Relaxed crystal structures

Zr32C4O12Cl (Cm), no spin, relaxed in r2SCAN:
{"group": "Cm", "cell": {"a": 15.558, "b": 13.228, "c": 10.552, "beta": 132.7}, "sites": [["Zr", "2a", 0.1646, 0, 0.0388], ["Zr", "2a", 0.665, 0, 0.0415], ["Zr", "2a", 0.3384, 0, 0.9628], ["Zr", "2a", 0.8378, 0, 0.9638], ["Zr", "4b", 0.1646, 0.2534, 0.538], ["Zr", "4b", 0.3355, 0.2481, 0.4603], ["Zr", "2a", 0.3352, 0, 0.4648], ["Zr", "2a", 0.8189, 0, 0.4586], ["Zr", "2a", 0.1776, 0, 0.5392], ["Zr", "2a", 0.6609, 0, 0.5342], ["Zr", "4b", 0.3342, 0.2492, 0.9616], ["Zr", "4b", 0.1665, 0.2498, 0.0369], ["Zr", "4b", 0.084, 0.1232, 0.2067], ["Zr", "4b", 0.0783, 0.3784, 0.2051], ["Zr", "4b", 0.4191, 0.1245, 0.791], ["Zr", "4b", 0.4179, 0.3769, 0.7948], ["Zr", "4b", 0.0872, 0.1358, 0.7176], ["Zr", "4b", 0.0845, 0.3744, 0.712], ["Zr", "4b", 0.4166, 0.1229, 0.2913], ["Zr", "4b", 0.4121, 0.3633, 0.279], ["C", "2a", 0.0006, 0, 0.0005], ["C", "2a", 0.4991, 0, -0.0086], ["C", "4b", -0.0008, 0.2522, 0.4989], ["O", "4b", 0.0023, 0.2505, 0.0023], ["O", "2a", 0.5005, 0, 0.5079], ["O", "4b", 0.251, 0.1264, 0.2509], ["O", "4b", 0.2489, 0.3734, 0.2498], ["O", "4b", 0.2487, 0.1232, 0.7472], ["O", "4b", 0.2512, 0.378, 0.7515], ["O", "2a", 0.4977, 0, 0.2528], ["Cl", "2a", -0.0029, 0, 0.4968]]}

Zr8H (P3m1), no spin, relaxed in r2SCAN:
{"group": "P3m1", "cell": {"a": 6.509, "c": 5.229}, "sites": [["Zr", "1a", 0, 0, 0.99], ["Zr", "3d", 0.4995, 0.5005, -0.002], ["Zr", "3d", 0.1683, 0.8317, 0.504], ["Zr", "1c", "2/3", "1/3", 0.5017], ["H", "1a", 0, 0, 0.3742]]}

LiZr36 (P-3m1), no spin, relaxed in r2SCAN:
{"group": "P-3m1", "cell": {"a": 9.775, "c": 10.42}, "sites": [["Li", "1a", 0, 0, 0], ["Zr", "6i", 0.1251, 0.8749, 0.1452], ["Zr", "6i", 0.4415, 0.5585, 0.1312], ["Zr", "6i", 0.7797, 0.2203, 0.1167], ["Zr", "6i", 0.1114, 0.8886, 0.629], ["Zr", "6i", 0.4455, 0.5545, 0.6336], ["Zr", "6i", 0.7748, 0.2252, 0.6124]]}

Zr8CO3 (C2/m), relaxed in PBEsol:
{"group": "C2/m", "cell": {"a": 10.335, "b": 6.542, "c": 7.656, "beta": 132.24}, "sites": [["Zr", "4i", 0.0414, 0, 0.3306], ["Zr", "4i", 0.4591, 0, 0.6659], ["Zr", "8j", 0.2065, 0.2473, 0.1642], ["C", "2a", 0, 0, 0], ["O", "2b", 0, 0.5, 0], ["O", "4f", 0.25, 0.25, 0.5]]}
